Relaxed structures from a DFT study of these cases:
- bis(tert-butylimido)bis(dimethylamido)molybdenum adsorbed on a full inhibitor layer of bis(dimethylamino)dimethylsilane (bound by SiMe2(NMe2)2 + H* → SiC4H12N* + C2H7N; 2.1 per nm²) on amorphous SiO2 with 4.1 OH per nm²
- the reaction O-H* + Mo(NtBu)2(NMe2)2 → O-Mo(NtBu)2(NMe2)* + HNMe2 (Mo(NtBu)2(NMe2)2 = bis(tert-butylimido)bis(dimethylamido)molybdenum) at a full inhibitor layer of bis(dimethylamino)dimethylsilane (bound by SiMe2(NMe2)2 + H* → SiC4H12N* + C2H7N; 2.1 per nm²) on amorphous SiO2 with 4.1 OH per nm²
- the reaction O-[C4H12NSi]* + Mo(NtBu)2(NMe2)2 → O-Mo(NtBu)2(NMe2)* + [C4H12NSi]NMe2 (Mo(NtBu)2(NMe2)2 = bis(tert-butylimido)bis(dimethylamido)molybdenum) at a full inhibitor layer of bis(dimethylamino)dimethylsilane (bound by SiMe2(NMe2)2 + H* → SiC4H12N* + C2H7N; 2.1 per nm²) on amorphous SiO2 with 4.1 OH per nm²
- bis(tert-butylimido)bis(dimethylamido)molybdenum adsorbed on a full inhibitor layer of bis(dimethylamino)dimethylsilane (bound by SiMe2(NMe2)2 + H* → SiC4H12N* + C2H7N; 2.1 per nm²), less one molecule per cell, on amorphous SiO2 with 4.1 OH per nm²
- the reaction O-H* + Mo(NtBu)2(NMe2)2 → O-Mo(NtBu)2(NMe2)* + HNMe2 (Mo(NtBu)2(NMe2)2 = bis(tert-butylimido)bis(dimethylamido)molybdenum) at a full inhibitor layer of bis(dimethylamino)dimethylsilane (bound by SiMe2(NMe2)2 + H* → SiC4H12N* + C2H7N; 2.1 per nm²), less one molecule per cell, on amorphous SiO2 with 4.1 OH per nm²
- the reaction O-[C4H12NSi]* + Mo(NtBu)2(NMe2)2 → O-Mo(NtBu)2(NMe2)* + [C4H12NSi]NMe2 (Mo(NtBu)2(NMe2)2 = bis(tert-butylimido)bis(dimethylamido)molybdenum) at a full inhibitor layer of bis(dimethylamino)dimethylsilane (bound by SiMe2(NMe2)2 + H* → SiC4H12N* + C2H7N; 2.1 per nm²), less one molecule per cell, on amorphous SiO2 with 4.1 OH per nm²

They can include metastable forms and reference structures, such as a clean host or a free molecule. Learned potentials proposed many of the starting structures, and made any amorphous part.

A slab (C24H75MoN7O60Si32), relaxed in r2SCAN+rVV10 with the first 34 atoms held:
199
Lattice="12.0481 0 0 -0.1842 12.0409 0 0 0 32.5" pbc="T T F"
H 6.495 8.504 6
H 1.397 2.37 6.221
H 5.891 4.253 6.189
H 11.44 11.547 6.236
O 0.269 11.591 6.618
O 0.771 2.226 6.933
O 8.161 3.645 7.092
H 10.633 4.226 7.212
Si 6.606 3.958 7.436
Si 6.571 8.685 7.449
Si 0.771 0.764 7.654
O 7.192 10.182 7.744
H 2.94 4.14 7.884
Si 9.444 3.98 8.027
O 5.941 2.668 8.148
O 7.549 7.546 8.092
O 5.076 8.57 8.086
O 2.237 0.405 8.21
O 6.488 5.182 8.481
O 9.145 0.083 8.704
O 11.695 0.874 8.784
O 9.067 5.368 8.81
O 3.884 10.753 8.875
O 9.703 2.679 8.951
Si 7.654 6.183 8.968
Si 7.948 10.878 9.001
Si 3.326 0.06 9.347
Si 10.2 1.178 9.301
Si 4.285 9.267 9.312
O 8.806 9.659 9.647
O 2.968 8.441 9.835
O 6.863 11.426 10.101
O 5.329 9.28 10.562
O 2.308 11.819 10.685
Si 3.005 4.296 9.336
O 3 5.892 9.473
O 4.472 1.164 9.661
Si 5.364 2.516 9.667
O 4.377 3.745 9.99
O 1.796 3.605 10.17
O 7.308 6.465 10.515
Si 2.847 7.026 10.581
O 6.535 2.627 10.798
O 10.347 1.093 10.903
Si 9.196 9.475 11.212
O 1.414 6.807 11.307
O 10.681 10.018 11.444
O 11.733 3.25 11.589
O 4.14 7.035 11.575
Si 1.297 3.318 11.689
O 9.018 7.966 11.735
Si 7.101 11.484 11.705
O 9.049 3.157 11.802
Si 4.984 8.396 11.916
O 7.965 0.852 12.025
Si 10.456 2.333 11.954
Si 7.61 2.423 11.999
Si 7.685 7.066 11.96
Si 2.007 0.302 12.131
O 8.161 10.342 12.108
O 1.99 1.936 12.229
O 0.309 11.857 12.325
O 6.415 7.939 12.524
O 1.673 4.587 12.664
Si 11.444 10.605 12.739
O 5.856 11.327 12.727
Si 1.142 6.131 12.763
O 3.997 9.247 12.869
O 8.021 5.907 13.011
O 0.34 9.379 13.207
H 5.006 5.651 13.299
O 11.666 6.181 13.323
O 2.738 11.612 13.255
O 10.738 1.767 13.435
O 7.075 2.726 13.498
O 1.912 7.166 13.775
O 10.369 11.176 13.827
H 5.173 4.012 13.914
Si 3.356 10.276 13.946
C 4.825 5.014 14.164
H 3.742 4.978 14.306
Si 1.129 8.509 14.322
H 7.895 10.215 14.372
Si 5.929 11.296 14.381
Si 10.278 0.625 14.476
Si 8.504 5.74 14.554
O 8.711 0.903 14.764
Si 7.378 1.827 14.846
O 9.198 4.298 14.766
O 6.166 0.763 14.944
Si 11.247 6.574 14.874
O 9.655 6.854 14.883
O 2.277 9.495 14.878
O 7.1 10.317 14.907
O 4.535 10.718 14.94
O -0.017 7.955 15.32
H 8.791 3.781 15.485
O 7.243 5.972 15.527
Si 5.629 5.694 15.68
H 5.326 8.119 15.684
O 11.093 0.713 15.854
O 11.742 5.426 15.862
H 1.612 0.858 16.008
H 4.097 3.216 15.98
H 3.794 7.321 16.038
O 7.469 2.756 16.153
C 4.868 7.29 16.23
H 10.343 9.572 16.227
H 6.71 3.407 16.418
H 2.602 11.624 16.381
H 1.55 3.295 16.551
C 1.955 0.171 16.781
H 8.979 10.541 16.811
H 12.002 2.675 16.887
N 5.561 4.422 16.91
C 4.356 3.591 16.971
C 10.014 10.246 17.018
N 0.699 11.326 17.193
Si 11.084 11.76 17.177
C 0.735 3.328 17.277
H 2.321 6.152 17.284
H 5.03 7.477 17.293
H 5.131 0.441 17.367
H 3.5 4.143 17.377
Si 0.131 5.068 17.419
H 4.407 10.047 17.467
H 2.361 0.764 17.617
H 4.535 2.731 17.622
H 1.891 9.634 17.558
H 6.808 0.027 17.75
H 9.96 3.436 17.72
H 8.92 4.864 17.657
H 1.141 7.292 17.907
H 6.08 9.682 17.896
C 1.463 6.25 17.954
H 9.996 9.682 17.955
C 1.176 10.283 18.08
C 5.83 0.259 18.195
H 1.098 2.918 18.221
H 6.815 5.515 18.208
C 9.685 4.346 18.254
C 5.968 4.83 18.259
C 5.102 9.965 18.314
H 0.349 9.658 18.428
H 9.591 0.902 18.547
N 10.845 5.187 18.49
H 9.778 7.027 18.563
C 10.654 0.664 18.664
H 5.937 1.18 18.77
H 11.193 1.595 18.84
H 6.269 3.952 18.84
H 5.147 5.325 18.794
H 1.808 6.04 18.97
H 4.757 9.171 18.974
H 1.69 10.691 18.962
N 5.196 11.214 19.039
H 9.219 4.048 19.202
C 10.485 6.425 19.156
H 11.369 7.032 19.351
H 10.755 0.048 19.562
H 3.046 3.042 19.57
H 1.569 0.973 19.768
H 10.007 6.212 20.12
H 2.241 8.407 20.209
C 2.959 3.179 20.649
C 1.531 1.125 20.849
H 2.095 3.819 20.85
Mo 4.69 11.548 20.901
N 3.951 1.007 21.018
H 3.86 3.684 21.003
H 0.649 1.727 21.082
H 1.236 9.579 21.073
C 1.893 8.717 21.196
H 1.428 0.148 21.326
C 2.805 1.818 21.34
H 4.339 7.48 21.339
N 3.871 10.097 21.453
H 1.318 7.898 21.637
H 6.816 9.801 21.823
H 8.205 10.899 21.879
N 6.32 11.835 21.965
C 3.083 9.078 22.093
H 7.975 1.287 22.168
H 6.294 1.848 22.298
C 3.966 7.841 22.3
C 7.193 10.722 22.27
C 6.973 1.033 22.545
H 3.4 7.037 22.777
C 2.742 2.009 22.86
H 4.822 8.088 22.931
H 1.894 2.639 23.136
H 3.658 2.48 23.221
H 1.952 10.478 23.294
H 2.638 1.041 23.354
C 2.582 9.6 23.443
H 7.279 10.566 23.356
H 7.046 0.958 23.64
H 1.998 8.833 23.957
H 3.425 9.883 24.075

A slab (C24H75MoN7O60Si32), relaxed in r2SCAN+rVV10 with the first 34 atoms held:
199
Lattice="12.0481 0 0 -0.1842 12.0409 0 0 0 32.5" pbc="T T F"
H 6.495 8.504 6
H 1.397 2.37 6.221
H 5.891 4.253 6.189
H 11.44 11.547 6.236
O 0.269 11.591 6.618
O 0.771 2.226 6.933
O 8.161 3.645 7.092
H 10.633 4.226 7.212
Si 6.606 3.958 7.436
Si 6.571 8.685 7.449
Si 0.771 0.764 7.654
O 7.192 10.182 7.744
H 2.94 4.14 7.884
Si 9.444 3.98 8.027
O 5.941 2.668 8.148
O 7.549 7.546 8.092
O 5.076 8.57 8.086
O 2.237 0.405 8.21
O 6.488 5.182 8.481
O 9.145 0.083 8.704
O 11.695 0.874 8.784
O 9.067 5.368 8.81
O 3.884 10.753 8.875
O 9.703 2.679 8.951
Si 7.654 6.183 8.968
Si 7.948 10.878 9.001
Si 3.326 0.06 9.347
Si 10.2 1.178 9.301
Si 4.285 9.267 9.312
O 8.806 9.659 9.647
O 2.968 8.441 9.835
O 6.863 11.426 10.101
O 5.329 9.28 10.562
O 2.308 11.819 10.685
Si 3.005 4.296 9.336
O 2.999 5.892 9.474
O 4.472 1.164 9.661
Si 5.364 2.516 9.667
O 4.377 3.745 9.989
O 1.796 3.606 10.173
O 7.304 6.467 10.513
Si 2.847 7.026 10.583
O 6.534 2.627 10.799
O 10.348 1.094 10.903
Si 9.194 9.474 11.212
O 1.415 6.809 11.312
O 10.68 10.015 11.447
O 11.731 3.251 11.59
O 4.141 7.034 11.578
Si 1.296 3.319 11.691
O 9.015 7.965 11.734
Si 7.1 11.487 11.705
O 9.048 3.157 11.807
Si 4.984 8.396 11.916
O 7.969 0.852 12.023
Si 10.456 2.334 11.955
Si 7.609 2.423 12
Si 7.682 7.066 11.957
Si 2.005 0.302 12.131
O 8.158 10.341 12.109
O 1.987 1.936 12.23
O 0.307 11.855 12.323
O 6.414 7.94 12.525
O 1.67 4.586 12.667
Si 11.446 10.602 12.739
O 5.855 11.339 12.727
Si 1.14 6.132 12.767
O 4 9.251 12.866
O 8.013 5.904 13.006
O 0.344 9.378 13.207
O 11.663 6.185 13.323
O 2.735 11.612 13.257
O 10.742 1.766 13.435
H 4.941 5.643 13.364
O 7.069 2.72 13.5
O 1.909 7.163 13.783
O 10.369 11.172 13.826
Si 3.358 10.276 13.945
H 5.156 4.004 13.969
C 4.797 5 14.233
Si 1.129 8.511 14.326
H 7.879 10.194 14.331
H 3.719 4.945 14.406
Si 5.93 11.298 14.381
Si 10.279 0.621 14.473
Si 8.5 5.747 14.548
O 8.714 0.904 14.762
Si 7.381 1.827 14.85
O 9.196 4.306 14.757
Si 11.238 6.583 14.872
O 9.647 6.866 14.87
O 2.287 9.486 14.876
O 7.104 10.315 14.891
O 4.535 10.721 14.94
O 6.172 0.759 14.96
O -0.021 7.959 15.322
H 8.795 3.786 15.477
O 7.243 5.986 15.523
Si 5.636 5.7 15.723
H 5.404 8.133 15.793
O 11.094 0.704 15.855
O 11.711 5.436 15.867
H 3.825 7.369 15.976
H 1.709 0.739 16.076
H 4.117 3.232 16.12
O 7.483 2.76 16.152
H 1.651 3.353 16.187
C 4.875 7.3 16.266
H 10.19 9.566 16.261
H 6.738 3.423 16.431
H 2.659 11.485 16.503
H 0.14 2.605 16.659
H 8.902 10.661 16.78
C 1.776 12.038 16.834
C 0.922 3.284 16.999
N 5.624 4.442 16.966
C 9.903 10.291 17.025
N 0.669 11.118 17.039
C 4.439 3.591 17.097
Si 11.099 11.708 17.14
H 2.381 6.146 17.209
Si 0.238 4.964 17.342
H 4.937 7.449 17.345
H 4.959 10.103 17.414
H 5.512 0.518 17.517
H 10.103 3.28 17.533
H 1.896 9.486 17.519
H 3.605 4.117 17.575
H 4.679 2.72 17.713
H 9.072 4.711 17.674
H 6.693 9.915 17.702
H 2.245 0.528 17.758
H 7.219 0.307 17.925
H 1.415 2.841 17.865
C 1.543 6.159 17.912
C 1.048 10.042 17.937
H 1.178 7.187 17.954
H 9.82 9.763 17.979
H 0.219 9.343 18.072
C 9.845 4.117 18.184
H 6.937 5.558 18.184
C 5.72 10.02 18.202
C 6.108 4.856 18.287
C 6.207 0.357 18.353
N 11.018 4.914 18.499
C 10.932 0.633 18.696
H 9.891 0.967 18.724
H 11.57 1.513 18.807
H 6.466 3.984 18.844
H 9.979 6.742 18.841
H 5.528 9.119 18.78
H 5.314 5.336 18.874
H 1.932 5.892 18.898
H 1.357 10.411 18.927
H 6.165 1.221 19.017
H 9.398 3.703 19.096
N 5.702 11.181 19.069
C 10.685 6.053 19.333
H 2.894 1.966 19.416
H 11.58 6.616 19.598
H 10.911 12.033 19.568
H 4.028 7.395 19.788
H 1.932 8.667 20.235
H 3.894 3.097 20.337
H 10.217 5.715 20.265
C 3.006 2.464 20.381
H 1.754 0.02 20.607
H 2.129 3.095 20.552
C 4.174 7.27 20.864
Mo 5.082 11.196 20.926
H 5.243 7.179 21.063
N 4.308 0.609 21.204
H 3.679 6.345 21.173
N 4.282 9.653 21.18
C 2.09 8.58 21.31
C 3.151 1.415 21.492
C 1.894 0.544 21.555
C 3.587 8.473 21.616
H 7.255 9.403 21.58
H 1.564 7.691 21.668
H 1.009 1.153 21.752
H 1.663 9.459 21.794
H 8.572 10.513 21.996
N 6.635 11.334 22.128
C 7.544 10.214 22.251
H 1.811 11.84 22.346
H 8.173 0.74 22.838
C 3.374 2.115 22.838
H 4.274 2.731 22.8
H 6.458 1.199 22.902
C 7.154 0.373 23.029
H 2.524 2.757 23.078
C 3.809 8.309 23.124
H 4.876 8.247 23.343
H 7.556 9.819 23.277
H 3.32 7.402 23.49
H 3.492 1.378 23.633
H 3.399 9.168 23.658
H 7.119 0.042 24.078

A slab (C24H75MoN7O60Si32), relaxed in r2SCAN+rVV10 with the first 34 atoms held:
199
Lattice="12.0481 0 0 -0.1842 12.0409 0 0 0 32.5" pbc="T T F"
H 6.495 8.504 6
H 1.397 2.37 6.221
H 5.891 4.253 6.189
H 11.44 11.547 6.236
O 0.269 11.591 6.618
O 0.771 2.226 6.933
O 8.161 3.645 7.092
H 10.633 4.226 7.212
Si 6.606 3.958 7.436
Si 6.571 8.685 7.449
Si 0.771 0.764 7.654
O 7.192 10.182 7.744
H 2.94 4.14 7.884
Si 9.444 3.98 8.027
O 5.941 2.668 8.148
O 7.549 7.546 8.092
O 5.076 8.57 8.086
O 2.237 0.405 8.21
O 6.488 5.182 8.481
O 9.145 0.083 8.704
O 11.695 0.874 8.784
O 9.067 5.368 8.81
O 3.884 10.753 8.875
O 9.703 2.679 8.951
Si 7.654 6.183 8.968
Si 7.948 10.878 9.001
Si 3.326 0.06 9.347
Si 10.2 1.178 9.301
Si 4.285 9.267 9.312
O 8.806 9.659 9.647
O 2.968 8.441 9.835
O 6.863 11.426 10.101
O 5.329 9.28 10.562
O 2.308 11.819 10.685
Si 3.006 4.297 9.336
O 2.993 5.892 9.483
O 4.471 1.165 9.661
Si 5.364 2.518 9.667
O 4.379 3.749 9.989
O 1.799 3.599 10.165
O 7.301 6.469 10.512
Si 2.838 7.029 10.589
O 6.535 2.631 10.798
O 10.35 1.094 10.902
Si 9.186 9.478 11.217
O 1.406 6.808 11.32
O 10.666 10.026 11.465
O 11.737 3.254 11.581
O 4.13 7.041 11.587
Si 1.301 3.316 11.685
O 9.008 7.969 11.736
Si 7.094 11.495 11.703
O 9.055 3.162 11.794
Si 10.462 2.337 11.949
Si 4.979 8.4 11.919
O 7.972 0.856 12.015
Si 7.618 2.428 11.992
Si 7.676 7.068 11.957
Si 2.007 0.304 12.129
O 8.146 10.344 12.113
O 1.994 1.936 12.225
O 0.308 11.86 12.311
O 6.41 7.943 12.525
O 1.682 4.582 12.66
Si 11.452 10.61 12.746
O 5.839 11.359 12.717
Si 1.145 6.121 12.776
O 4.003 9.259 12.878
O 8.005 5.907 13.005
O 0.36 9.382 13.192
O 2.728 11.613 13.262
O 10.745 1.775 13.427
H 4.922 5.589 13.365
O 11.678 6.152 13.364
O 7.093 2.727 13.496
O 1.918 7.159 13.783
H 5.184 3.948 13.947
O 10.415 11.187 13.865
Si 3.356 10.284 13.956
C 4.8 4.929 14.226
H 7.845 10.187 14.247
Si 1.135 8.504 14.312
H 3.724 4.844 14.402
Si 5.918 11.314 14.371
Si 10.306 0.645 14.491
Si 8.486 5.766 14.551
O 8.726 0.889 14.751
Si 7.403 1.822 14.838
O 9.195 4.337 14.778
O 7.104 10.326 14.848
Si 11.224 6.591 14.892
O 9.633 6.891 14.858
O 2.278 9.491 14.881
O 4.53 10.739 14.95
O 6.178 0.773 14.952
O -0.023 7.973 15.309
H 8.774 3.789 15.467
O 7.214 6.003 15.513
Si 5.62 5.645 15.718
H 5.173 8.055 15.758
O 11.114 0.796 15.868
O 11.665 5.471 15.944
O 7.522 2.754 16.141
H 3.697 7.135 16.053
H 4.113 3.194 16.166
C 4.764 7.185 16.279
H 0.889 10.98 16.33
H 6.764 3.416 16.422
H 8.952 10.658 16.519
H 10.5 9.817 16.574
N 5.668 4.383 16.96
C 4.522 3.488 17.132
C 9.868 10.535 17.104
H 2.141 11.939 17.118
H 6.961 9.526 17.186
H 0.141 2.886 17.27
C 1.273 11.288 17.302
H 7.142 11.998 17.255
Si 10.916 0.119 17.385
H 1.609 3.826 17.409
H 4.875 7.366 17.35
H 1.902 7.722 17.531
Si 11.667 5.262 17.592
H 4.841 2.58 17.655
H 3.73 3.955 17.729
H 9.433 4.237 17.727
H 5.437 12.012 17.735
C 0.605 3.709 17.82
H 2.285 6.014 17.799
H 9.317 5.995 17.807
H 5.301 9.606 17.783
H 1.637 10.388 17.819
H 9.053 1.623 17.865
C 9.896 5.132 18.149
H 7.008 5.517 18.124
C 6.355 9.575 18.098
H 9.58 10.093 18.062
N 0.247 11.973 18.057
C 6.468 11.964 18.12
C 1.758 6.874 18.217
C 6.2 4.799 18.262
H 11.779 8.6 18.286
N 0.355 6.576 18.415
C 9.895 1.245 18.45
H 6.841 0.808 18.727
H 6.524 8.671 18.681
H 10.456 2.106 18.816
H 6.605 3.932 18.795
H 0.7 3.421 18.868
H 5.422 5.254 18.888
C 11.685 7.722 18.941
N 6.682 10.75 18.882
H 10.624 7.5 19.055
H 9.808 5.073 19.236
H 2.243 7.136 19.167
H 9.484 0.701 19.306
H 1.742 1.051 19.268
C 0.877 0.376 19.353
H 0.084 0.91 19.877
H 4.286 1.331 19.902
H 0.03 8.003 19.928
H 1.003 11.572 19.986
H 4.701 7.624 20.098
H 10.619 10.631 20.505
H 7.019 6.675 20.584
H 9.391 9.358 20.573
H 5.337 2.503 20.712
Mo 6.903 10.797 20.828
C 4.51 1.806 20.859
C 9.795 10.22 21.108
H 3.343 11.295 21.114
H 3.631 2.37 21.185
C 4.542 7.722 21.174
H 3.853 8.552 21.342
N 6.474 9.17 21.331
N 8.766 11.214 21.333
N 6.062 0.054 21.424
H 4.085 6.8 21.544
H 10.265 0.8 21.58
C 6.829 6.804 21.652
C 4.891 0.74 21.897
C 5.877 7.987 21.883
H 6.398 5.878 22.043
C 9.431 0.303 22.096
H 7.783 6.984 22.15
H 10.222 9.86 22.056
C 3.556 11.785 22.066
H 8.633 1.03 22.237
H 2.835 0.252 22.409
H 3.827 11.02 22.795
H 6.037 2.118 23.116
H 9.616 12.032 23.084
C 5.218 1.408 23.237
C 5.648 8.19 23.384
H 4.346 1.942 23.62
H 4.987 9.04 23.552
H 5.196 7.3 23.826
H 6.597 8.387 23.885
H 5.519 0.656 23.968

A slab (C12H45N3O60Si32), relaxed in r2SCAN+rVV10 with the first 34 atoms held:
152
Lattice="12.0481 0 0 -0.1842 12.0409 0 0 0 27.5" pbc="T T F"
H 6.495 8.504 6
H 1.397 2.37 6.221
H 5.891 4.253 6.189
H 11.44 11.547 6.235
O 0.269 11.591 6.618
O 0.771 2.226 6.933
O 8.161 3.645 7.092
H 10.633 4.226 7.212
Si 6.606 3.958 7.436
Si 6.571 8.685 7.449
Si 0.771 0.764 7.654
O 7.192 10.182 7.743
H 2.94 4.14 7.884
Si 9.444 3.98 8.027
O 5.941 2.668 8.148
O 7.549 7.546 8.092
O 5.076 8.57 8.086
O 2.237 0.405 8.21
O 6.488 5.182 8.481
O 9.145 0.083 8.704
O 11.695 0.874 8.784
O 9.067 5.368 8.81
O 3.884 10.753 8.875
O 9.703 2.679 8.951
Si 7.654 6.183 8.968
Si 7.948 10.878 9
Si 3.326 0.06 9.347
Si 10.2 1.178 9.301
Si 4.285 9.267 9.312
O 8.806 9.659 9.647
O 2.968 8.441 9.835
O 6.863 11.426 10.101
O 5.329 9.28 10.562
O 2.308 11.819 10.685
Si 3.018 4.303 9.336
O 3.021 5.897 9.481
O 4.475 1.163 9.663
Si 5.368 2.514 9.667
O 4.387 3.744 9.991
O 1.808 3.616 10.169
O 7.318 6.459 10.522
Si 2.851 7.029 10.591
O 6.553 2.63 10.79
O 10.336 1.069 10.9
Si 9.195 9.473 11.214
O 1.411 6.807 11.302
O 11.735 3.238 11.546
O 10.679 10.014 11.456
O 4.132 7.042 11.601
Si 1.301 3.323 11.683
O 9.013 7.964 11.743
Si 7.098 11.482 11.706
Si 10.489 2.3 11.937
O 9.071 3.146 11.861
Si 4.968 8.412 11.922
O 7.973 0.85 12.019
Si 7.602 2.411 12.007
Si 7.661 7.091 11.965
Si 2.005 0.304 12.132
O 8.164 10.347 12.108
O 1.986 1.94 12.222
O 0.302 11.862 12.308
O 6.414 7.993 12.506
O 1.641 4.591 12.665
Si 11.447 10.61 12.745
O 5.859 11.351 12.735
Si 1.12 6.141 12.759
O 3.979 9.282 12.852
O 7.928 5.963 13.069
O 0.348 9.394 13.216
O 11.632 6.21 13.295
O 2.721 11.621 13.27
O 10.783 1.774 13.423
O 7.079 2.741 13.503
H 9.33 3.897 13.567
O 1.885 7.164 13.782
O 10.378 11.19 13.836
Si 3.354 10.287 13.959
Si 1.121 8.514 14.335
H 7.925 10.266 14.363
Si 5.942 11.307 14.392
Si 10.31 0.645 14.482
O 9.32 4.242 14.47
Si 8.533 5.659 14.544
H 4.788 6.823 14.609
O 8.746 0.937 14.751
Si 7.403 1.856 14.864
Si 11.241 6.566 14.867
O 9.637 6.793 14.95
O 2.286 9.485 14.885
O 7.116 10.307 14.884
O 4.543 10.732 14.941
O 6.224 0.757 14.98
H 5.84 8.147 15.133
O -0.046 7.959 15.315
C 5.197 7.338 15.483
O 7.38 5.538 15.652
O 11.154 0.76 15.837
O 11.777 5.397 15.802
H 4.363 7.79 16.027
H 1.989 3.523 16.075
H 7.513 3.711 16.076
H 4.647 4.227 16.12
H 1.836 0.691 16.203
O 7.384 2.757 16.186
H 10.043 9.733 16.432
H 0.523 2.64 16.489
Si 6.102 6.141 16.567
H 2.679 11.368 16.663
C 1.245 3.369 16.863
H 7.47 8.519 16.853
C 5.043 4.69 17.028
H 2.334 6.444 16.993
H 8.854 10.935 16.952
C 1.816 11.968 16.962
H 10.108 3.518 17.145
N 0.644 11.114 17.091
C 9.836 10.508 17.174
Si 11.131 11.838 17.184
Si 0.402 4.968 17.252
H 1.767 9.409 17.543
H 5.582 3.913 17.572
H 4.194 5.013 17.633
H 1.754 2.943 17.729
H 9.199 4.943 17.672
C 1.612 6.27 17.796
C 7.575 8.056 17.836
H 2.266 0.431 17.905
C 0.911 9.966 17.939
C 9.945 4.195 17.987
N 6.706 6.903 17.969
H 1.12 7.22 18.005
H 8.634 7.788 17.967
H 0.051 9.294 17.953
H 9.76 10.026 18.152
N 11.188 4.821 18.404
H 11.702 1.794 18.629
H 7.329 8.818 18.587
C 11.079 0.898 18.664
H 10.038 1.222 18.738
H 2.171 5.972 18.685
H 9.506 3.614 18.806
H 1.153 10.242 18.979
H 6.094 5.446 19.35
C 6.76 6.306 19.286
H 10.319 6.53 19.322
C 11.015 5.703 19.538
H 7.774 5.971 19.549
H 11.323 0.354 19.58
H -0.082 6.137 19.845
H 6.446 7.032 20.047
H 10.607 5.151 20.393
